Relaxed point defects in TlK9Te5Hg5 (I-4)

Each is one defect in a periodic cell, named by the atoms that it adds and removes. Nearby atoms may have rearranged, and its site needn't be the most stable one. Unless it was free, the lattice is the bulk crystal's, which may come from another functional.

One Te vacancy (Hg15K27Te14Tl3), relaxed in r2SCAN+rVV10:
59
Lattice="0 12.9285 0 -12.9285 12.9285 0 6.4643 -6.4643 12.2365" pbc="T T T"
Tl 0.009 0.012 0.037
K -2.608 5.156 0.032
K -1.325 9.027 0.03
K -11.615 16.837 0.014
K -6.479 19.405 0.007
K -10.339 20.691 0.026
Hg -1.165 2.416 1.918
Hg -11.677 23.472 1.909
Te -0.003 6.449 2.037
Te -7.724 9.076 2.05
Te -2.594 11.662 2.036
Hg -6.521 12.946 2.024
Hg -3.99 7.73 2.142
Te -5.241 16.808 2.056
Hg -8.972 18.027 2.145
K -2.579 5.124 4.029
Tl -6.5 19.403 4.029
K -10.359 20.721 4.024
K 1.259 3.921 4.1
K -1.29 9.05 4.052
K -5.148 10.36 4.117
K -9.043 11.59 4.118
K -0.035 12.908 4.087
K -3.873 14.24 4.088
K -7.738 15.51 4.158
Hg -7.708 8.918 6.037
Hg -5.201 16.949 6.042
Hg 2.45 1.248 6.127
Te -1.252 2.586 6.143
Hg -0.013 6.487 6.135
Te -3.877 7.714 6.081
Te 1.269 10.341 6.13
Te -6.469 12.93 6.124
Te -9.046 18.132 6.077
Hg -2.49 11.683 6.202
K 3.891 -1.318 8.125
Tl 0.019 0.011 8.133
K -5.156 10.32 8.14
K -3.896 14.253 8.13
K 1.362 3.908 8.218
K -2.587 5.177 8.176
K -6.46 6.467 8.154
K 2.6 7.75 8.186
K -1.345 9.041 8.19
K -7.777 15.537 8.164
Hg -1.241 2.474 10.094
Hg 1.246 10.467 10.086
Te 5.212 -3.865 10.222
Te 2.583 1.243 10.184
Te -0.01 6.473 10.204
Te -2.596 11.671 10.184
Hg -6.476 12.913 10.191
Te -5.188 16.815 10.222
Hg 4.097 5.281 10.365
Hg -4.039 7.68 10.385
K 1.325 3.876 12.203
K -2.557 5.113 12.176
K 2.57 7.796 12.209
K -1.276 9.075 12.17
